Relaxed surfaces of Sc2NiIn8 (P4/mmm)

Miller indices refer to the conventional cell with roughly a = 4.6 Å, c = 11.9 Å. A slab's termination, or an adsorbate's site, needn't be the most stable one. Unless it was free, the lattice is the bulk crystal's, which may come from another functional.

A (113) slab (40 In, 5 Ni and 10 Sc atoms), relaxed in r2SCAN:
55
Lattice="6.372 0 0 3.186 15.1453 0 0 0 25.4063" pbc="T T F"
In 4.756 15.1 7.291
In 7.988 15.1 7.291
In 3.186 2.707 7.378
In 1.599 5.512 7.5
In 4.773 5.512 7.5
Sc 6.372 2.71 7.748
In 6.372 8.301 7.676
In 4.748 11.063 7.771
In 7.996 11.063 7.771
Sc 3.186 8.314 8.037
Ni 6.372 13.169 7.972
In 4.755 13.169 9.944
In 7.989 13.169 9.944
In 6.372 0.726 10.052
Sc 3.186 0.748 10.155
In 1.637 3.549 10.156
In 4.735 3.549 10.156
In 3.186 6.284 10.307
Ni 3.186 11.081 10.333
In 4.844 9.039 10.438
In 7.9 9.039 10.438
Sc 6.372 6.275 10.469
In 4.763 11.206 12.448
In 7.981 11.206 12.448
Sc 3.186 13.914 12.576
In 6.372 13.927 12.566
In 1.593 1.541 12.703
In 4.779 1.541 12.703
Ni 6.372 9.113 12.703
Sc 3.186 4.313 12.83
In 6.372 4.3 12.84
In 1.609 7.021 12.958
In 4.763 7.021 12.958
Sc 6.372 11.951 14.937
In 4.844 9.188 14.969
In 7.9 9.188 14.969
Ni 3.186 7.146 15.073
In 3.186 11.943 15.099
Sc 6.372 2.334 15.251
In 4.735 14.678 15.25
In 8.009 14.678 15.25
In 3.186 2.356 15.355
In 1.617 5.058 15.462
In 4.755 5.058 15.462
Ni 6.372 5.058 17.434
Sc 3.186 9.913 17.369
In 1.624 7.164 17.636
In 4.748 7.164 17.636
Sc 3.186 0.372 17.658
In 6.372 9.926 17.73
In 4.773 12.715 17.906
In 7.971 12.715 17.906
In 6.372 0.375 18.029
In 1.616 3.127 18.116
In 4.756 3.127 18.116

A (112) slab (64 In, 8 Ni and 16 Sc atoms), relaxed in r2SCAN:
88
Lattice="12.7439 0 0 0 13.3652 0 0 0 26.1023" pbc="T T F"
In 1.715 11.121 7.916
In 11.029 11.121 7.916
Ni 0 12.967 7.859
In 4.821 11.104 8.148
In 7.923 11.104 8.148
In 0 8.498 8.245
In 6.372 8.439 8.271
In 1.583 5.786 8.61
In 11.161 5.786 8.61
In 4.782 5.792 8.665
In 7.962 5.792 8.665
Sc 3.183 8.509 8.654
Sc 9.561 8.509 8.654
In 3.219 3.126 8.916
In 9.525 3.126 8.916
Sc 0 3.113 9.259
In 1.712 0.51 9.419
In 4.846 0.501 9.411
In 7.897 0.501 9.411
In 11.032 0.51 9.419
Sc 6.372 3.174 9.367
Ni 3.291 11.876 10.29
Ni 9.453 11.876 10.29
In 1.558 9.83 10.818
In 11.186 9.83 10.818
In 4.831 9.756 10.941
In 7.913 9.756 10.941
In 3.179 7.097 11.287
In 9.565 7.097 11.287
Sc 0 7.123 11.387
In 1.634 4.387 11.54
In 11.11 4.387 11.54
Sc 6.372 7.086 11.505
In 4.739 4.39 11.607
In 8.005 4.39 11.607
In 0 1.668 11.914
In 6.372 1.678 12.028
Sc 3.188 1.649 12.071
Sc 9.556 1.649 12.071
In 1.619 12.368 12.282
In 11.125 12.368 12.282
In 4.797 12.345 12.373
In 7.947 12.345 12.373
Ni 0 10.354 12.978
Ni 6.372 10.301 13.125
In 1.575 8.309 13.73
In 11.169 8.309 13.73
In 4.753 8.287 13.82
In 7.991 8.287 13.82
Sc 3.184 5.64 14.031
Sc 9.56 5.64 14.031
In 0 5.612 14.074
In 6.372 5.621 14.188
In 1.633 2.899 14.495
In 11.111 2.899 14.495
Sc 0 0.204 14.598
In 4.738 2.903 14.562
In 8.006 2.903 14.562
Sc 6.372 0.166 14.715
In 3.193 0.193 14.815
In 9.551 0.193 14.815
In 1.541 10.899 15.162
In 11.203 10.899 15.162
In 4.814 10.825 15.285
In 7.93 10.825 15.285
Ni 3.081 8.778 15.812
Ni 9.663 8.778 15.812
Sc 0 4.116 16.736
In 1.525 6.789 16.692
In 4.66 6.78 16.684
In 8.084 6.78 16.684
In 11.218 6.789 16.692
Sc 6.372 4.176 16.843
In 3.153 4.164 17.186
In 9.591 4.164 17.186
In 1.59 1.497 17.438
In 11.154 1.497 17.438
Sc 3.189 12.146 17.449
Sc 9.555 12.146 17.449
In 4.789 1.503 17.493
In 7.955 1.503 17.493
In 0 12.215 17.831
In 6.372 12.157 17.857
In 1.551 9.551 17.955
In 11.193 9.551 17.955
Ni 6.372 7.688 18.243
In 4.657 9.533 18.186
In 8.087 9.533 18.186

A (001) slab (8 In, 1 Ni and 2 Sc atoms), relaxed in r2SCAN with the first 3 atoms held:
11
Lattice="4.5057 0 0 0 4.5057 0 0 0 24.4236" pbc="T T F"
Ni 0 0 11.099
In 2.253 0 12.566
In 0 2.253 12.566
In 2.253 2.253 7.348
Sc 0 0 7.645
In 2.253 0 9.633
In 0 2.253 9.633
Sc 0 0 14.67
In 2.253 2.253 14.823
In 2.253 0 17.136
In 0 2.253 17.136

A (101) slab (48 In, 6 Ni and 12 Sc atoms), relaxed in r2SCAN:
66
Lattice="9.0113 0 0 0 12.5828 0 0 0 27.5207" pbc="T T F"
In 2.253 5.581 7.517
In 4.524 0.28 7.82
In 8.993 0.28 7.82
In 2.253 2.489 8.526
Sc 0.127 7.62 8.5
Sc 4.378 7.62 8.5
In 6.758 2.414 8.701
In 6.758 9.613 8.679
In 2.253 9.717 8.721
In 4.568 4.513 9.242
In 8.949 4.513 9.242
Ni 4.516 10.85 9.559
Ni 9.001 10.85 9.559
In 2.253 12.349 10.004
In 6.758 12.254 10.051
In 6.758 6.662 10.188
In 2.253 6.733 10.447
Sc 4.534 1.773 10.976
Sc 8.983 1.773 10.976
In 4.526 8.761 11.167
In 8.991 8.761 11.167
In 2.253 3.881 11.442
In 6.758 3.884 11.583
In 0.019 11.508 12.136
In 4.487 11.508 12.136
Sc 4.53 5.927 12.485
Sc 8.987 5.927 12.485
In 2.253 0.984 12.922
In 6.758 0.965 12.983
In 6.758 7.967 13.191
In 2.253 7.989 13.266
In 0 3.065 13.76
In 4.506 3.065 13.76
Ni 0 9.356 13.76
Ni 4.506 9.356 13.76
In 2.253 10.745 14.329
In 6.758 10.723 14.255
In 2.253 5.164 14.538
In 6.758 5.145 14.599
Sc 0.025 0.203 15.035
Sc 4.481 0.203 15.035
In 4.525 7.204 15.384
In 8.992 7.204 15.384
In 2.253 2.245 15.938
In 6.758 2.249 16.079
In 0.021 9.951 16.354
In 4.485 9.951 16.354
Sc 0.028 4.357 16.545
Sc 4.478 4.357 16.545
In 6.758 11.979 17.073
In 2.253 12.05 17.332
In 6.758 6.363 17.516
In 2.253 6.458 17.47
Ni 0.01 7.862 17.962
Ni 4.495 7.862 17.962
In 0.062 1.616 18.279
In 4.444 1.616 18.279
In 2.253 3.715 18.82
In 6.758 8.995 18.799
In 2.253 9.099 18.842
In 6.758 3.64 18.994
Sc 4.633 11.092 19.02
Sc 8.884 11.092 19.02
In 0.019 5.849 19.701
In 4.487 5.849 19.701
In 6.758 0.549 20.004
